Relaxed structures: Fd-3m Lu2Sn2O7(110) on Pm-3m KTaO3(110)

1 cell of Lu2Sn2O7(110) on 3 of KTaO3(110), with [1-10] along [1-11]; the film is strained by −4.8% and −4.8% in the plane and +4.1% along its normal. The learned potential PET-MAD placed the film on the substrate, for up to three pairs of terminations. DFT then relaxed up to 6 Å on each side of the interface, with the rest of the substrate held and the rest of the film rigid, and the same atoms of each slab alone.

The interface (21 K, 20 Lu, 133 O, 20 Sn and 21 Ta atoms), relaxed in r2SCAN+rVV10:
215
Lattice="3.982 5.6315 0 -7.9641 5.6315 0 0 0 53.76" pbc="T T F"
O -1.989 3.974 7.119
O 1.993 3.974 7.119
O -1.989 9.606 7.119
K -3.984 5.551 7.885
K -0.002 5.551 7.885
K -3.984 11.183 7.885
O 0 2.581 8.474
O -3.982 8.213 8.474
O 0 8.213 8.474
Ta -1.999 2.902 8.554
Ta 1.983 2.902 8.554
Ta -1.999 8.534 8.554
O -5.972 6.767 9.669
O -1.99 6.767 9.669
O 1.992 6.767 9.669
O -1.994 4.091 9.956
O 1.988 4.091 9.956
O -1.994 9.723 9.956
Ta -5.974 5.68 11.242
Ta -1.992 5.68 11.242
Ta 1.99 5.68 11.242
K -3.984 2.818 11.296
K -0.002 2.818 11.296
O -3.982 5.622 11.28
O 0 5.622 11.28
K -3.984 8.449 11.296
O -3.982 11.254 11.28
O -1.991 1.408 12.657
O -5.973 4.224 12.657
O -1.991 4.224 12.657
O 1.991 4.224 12.657
O -5.973 7.039 12.657
O -1.991 7.039 12.657
K 0 0 14.065
O -3.982 2.816 14.065
Ta -1.991 2.816 14.065
O 0 2.816 14.065
Ta 1.991 2.816 14.065
K -3.982 5.631 14.065
K 0 5.631 14.065
O -3.982 8.447 14.065
Ta -1.991 8.447 14.065
O -1.991 1.408 15.473
O -5.973 4.224 15.473
O -1.991 4.224 15.473
O 1.991 4.224 15.473
O -5.973 7.039 15.473
O -1.991 7.039 15.473
O 0 0 16.881
K -3.982 2.816 16.881
K 0 2.816 16.881
Ta -5.973 5.631 16.881
O -3.982 5.631 16.881
Ta -1.991 5.631 16.881
O 0 5.631 16.881
Ta 1.991 5.631 16.881
K -3.982 8.447 16.881
O -1.991 1.408 18.288
O -5.973 4.224 18.288
O -1.991 4.224 18.288
O 1.991 4.224 18.288
O -5.973 7.039 18.288
O -1.991 7.039 18.288
K 0 0 19.696
O -3.982 2.816 19.696
Ta -1.991 2.816 19.696
O 0 2.816 19.696
Ta 1.991 2.816 19.696
K -3.982 5.631 19.696
K 0 5.631 19.696
O -3.982 8.447 19.696
Ta -1.991 8.447 19.696
O 1.983 4.202 21.042
O -2.007 4.23 21.098
O -5.954 7.017 21.124
O -1.998 7.037 21.148
O 1.989 7.032 21.11
O -1.969 9.819 21.135
K -0.023 2.773 22.509
O -3.981 5.603 22.519
Ta -2.008 5.634 22.523
O -0.021 5.599 22.509
Ta -5.963 5.676 22.486
K -3.97 8.433 22.479
K 0.03 8.419 22.5
O -3.958 11.193 22.479
Ta 1.969 5.622 22.554
O 1.976 4.038 23.739
O -1.943 4.073 23.842
O -5.917 4.212 23.997
O 1.987 6.889 23.977
O -6.035 6.957 23.966
O -1.979 6.918 24.054
K -3.96 11.151 25.123
K -0.065 5.634 25.334
O -3.941 8.295 25.292
Ta -5.826 8.437 25.324
Ta -1.938 8.523 25.267
Ta -2.063 3.006 25.396
O 0.001 8.264 25.424
O -0.09 2.511 25.626
O 1.924 4.438 26.205
O -2.012 4.414 26.495
K -4.117 5.636 26.941
O -2.033 9.302 26.956
O -5.877 7.548 27.121
O -2.029 1.817 27.503
Sn 0.1 1.954 27.642
O 3.918 5.595 27.578
Lu 1.882 5.211 28.071
O 0.12 3.872 28.238
O -0.289 6.374 28.462
Lu -2.923 10.021 28.895
O -2.99 4.147 29.162
Sn 0.745 7.861 29.182
O -2.947 7.886 29.332
Sn -1.177 4.859 29.37
O 0.657 1.553 29.52
O -5.208 5.446 29.546
O 2.857 4.083 29.601
Lu -5.155 7.552 29.701
O 1.985 6.767 30.312
O -0.198 4.08 30.982
O -0.182 8.168 30.991
O -2.06 5.612 31.065
Sn -0.28 2.033 31.205
Sn -2.163 7.614 31.189
Lu -4.259 4.819 31.314
Lu 1.962 4.714 31.483
O -4.06 7.092 31.624
O -2.376 9.548 31.56
O 1.629 2.49 31.683
O -0.235 0.222 31.916
O -1.06 2.557 33.072
Lu -1.223 4.837 33.117
O -3.251 4.15 33.237
O 0.833 5.522 33.214
O -5.378 5.618 33.215
O -1.499 7.163 33.154
Sn -5.192 7.575 33.227
Sn -3.176 10.42 33.2
O -4.938 9.526 33.266
Lu 0.72 7.662 33.367
O 1.676 2.509 34.842
O 3.917 5.657 34.84
O -4.104 7.094 34.836
O -2.363 9.577 34.841
Sn -0.22 1.986 35.077
Lu -4.2 4.802 35.078
Lu 1.771 4.801 35.077
Sn -2.21 7.617 35.079
O -0.372 3.946 35.315
O -2.055 5.659 35.319
O 1.87 7.092 35.319
O -0.315 8.141 35.315
O 0.44 1.5 36.963
O -2.971 3.934 36.963
O 2.723 4.127 36.964
Sn -1.215 4.799 36.964
O -5.152 5.477 36.962
O 0.537 5.669 36.965
Lu -5.198 7.616 36.963
Sn 0.774 7.617 36.963
O -2.872 8.103 36.962
Lu -3.208 10.434 36.961
O -0.372 3.946 38.611
O -2.056 5.657 38.61
O 1.869 7.094 38.606
O -0.316 8.14 38.612
Sn -0.219 1.986 38.849
Lu -4.202 4.801 38.847
Lu 1.773 4.802 38.848
Sn -2.211 7.617 38.847
O 1.676 2.51 39.085
O 3.918 5.659 39.089
O -4.103 7.092 39.089
O -2.363 9.578 39.085
O -3.259 4.135 40.7
Lu -1.269 4.871 40.722
O 0.797 5.49 40.706
O -5.393 5.645 40.722
Sn -5.172 7.594 40.719
Lu 0.691 7.643 40.726
O -4.953 9.558 40.675
Sn -3.174 10.416 40.723
O -0.979 2.522 40.808
O -1.538 7.143 40.792
O -0.073 0.083 42.271
O 1.624 2.483 42.268
O -4.038 7.127 42.313
O -2.354 9.506 42.316
Lu 1.87 4.732 42.441
Lu -4.231 4.823 42.644
Sn -0.283 2.031 42.659
O -2.09 5.572 42.931
Sn -2.166 7.588 42.857
O -0.237 8.185 42.931
O -0.193 4.021 43.114
O 1.854 6.911 43.116
O -5.216 5.519 44.346
O 0.512 1.472 44.415
O 2.566 4.241 44.411
Lu -5.153 7.6 44.404
Lu -3.175 10.4 44.404
O -3.069 8.224 44.576
Sn -1.231 4.776 44.669
Sn 0.797 7.641 44.67
O -2.981 3.94 44.882
O -0.687 6.542 45.277
O -0.191 3.863 46.169
O 2.004 6.97 46.171
Sn 0.061 1.792 46.307
Lu 2.043 4.615 46.353
O -5.984 8.058 46.553
O -3.88 11.034 46.553

The strained slab of Fd-3m Lu2Sn2O7(110) alone (20 Lu, 70 O and 20 Sn atoms), relaxed in r2SCAN+rVV10:
110
Lattice="3.982 5.6315 0 -7.9641 5.6315 0 0 0 33.6" pbc="T T F"
O -5.967 8.09 7.289
O -3.889 11.029 7.289
Sn 0.072 1.801 7.493
Lu 2.045 4.629 7.473
O -0.167 3.876 7.657
O 2.018 6.965 7.657
O -0.665 6.545 8.521
O -2.971 3.951 8.887
Sn -1.226 4.789 9.135
Sn 0.804 7.659 9.136
O -3.088 8.258 9.234
O 0.52 1.484 9.379
O 2.581 4.249 9.399
Lu -5.159 7.622 9.409
Lu -3.178 10.423 9.409
O -5.231 5.55 9.49
O -0.176 4.046 10.686
O 1.853 6.916 10.687
O -2.104 5.577 10.86
Sn -2.16 7.602 10.938
O -0.231 8.225 10.861
Sn -0.277 2.046 11.13
Lu -4.237 4.848 11.168
Lu 1.87 4.752 11.354
O -0.071 0.09 11.499
O 1.635 2.504 11.502
O -4.034 7.136 11.467
O -2.343 9.524 11.466
O -0.994 2.552 12.962
O -1.507 7.14 12.982
Sn -3.172 10.432 13.049
O -3.247 4.149 13.092
Lu -1.263 4.887 13.067
O 0.797 5.512 13.081
O -5.383 5.657 13.056
Sn -5.167 7.612 13.052
Lu 0.698 7.663 13.062
O -4.965 9.585 13.096
O -0.06 0.043 14.678
O 1.681 2.526 14.68
O -4.099 7.111 14.674
O -2.358 9.594 14.679
Sn -0.215 2.003 14.915
Lu -4.195 4.819 14.915
Lu 1.776 4.818 14.915
Sn -2.205 7.634 14.916
O -0.367 3.963 15.152
O -2.05 5.676 15.157
O 1.875 7.109 15.156
O -0.31 8.158 15.152
O 0.445 1.517 16.801
O -2.966 3.951 16.8
O 2.728 4.144 16.801
Sn -1.21 4.815 16.801
O -5.147 5.493 16.8
O 0.542 5.686 16.803
Lu -5.193 7.633 16.8
Sn 0.779 7.634 16.8
O -2.867 8.119 16.8
Lu -3.203 10.451 16.798
O -0.367 3.962 18.449
O -2.051 5.674 18.448
O 1.874 7.111 18.444
O -0.31 8.157 18.45
Sn -0.214 2.003 18.686
Lu -4.197 4.818 18.685
Lu 1.778 4.819 18.685
Sn -2.206 7.634 18.684
O -0.059 0.044 18.927
O 1.681 2.527 18.922
O -4.098 7.109 18.926
O -2.358 9.595 18.922
O -3.254 4.151 20.537
O 0.802 5.507 20.543
O -4.948 9.575 20.512
O -0.974 2.538 20.646
Lu -1.263 4.888 20.559
O -5.388 5.662 20.56
O -1.533 7.16 20.629
Sn -5.167 7.61 20.556
Lu 0.696 7.66 20.564
Sn -3.169 10.433 20.56
O -0.068 0.1 22.108
O 1.63 2.5 22.105
O -4.033 7.144 22.151
O -2.349 9.523 22.153
Lu 1.875 4.749 22.278
Sn -0.278 2.048 22.496
Lu -4.226 4.84 22.482
Sn -2.161 7.605 22.694
O -2.084 5.589 22.769
O -0.232 8.202 22.768
O -0.188 4.037 22.951
O 1.859 6.928 22.954
O 2.571 4.258 24.249
O -5.211 5.536 24.184
Lu -5.148 7.617 24.241
Lu -3.17 10.417 24.241
O 0.517 1.489 24.253
O -3.064 8.241 24.414
Sn -1.225 4.793 24.507
Sn 0.803 7.658 24.507
O -2.976 3.957 24.72
O -0.682 6.559 25.114
O -0.185 3.88 26.007
O 2.009 6.987 26.009
Sn 0.066 1.809 26.145
Lu 2.048 4.632 26.191
O -5.979 8.075 26.391
O -3.875 11.051 26.39
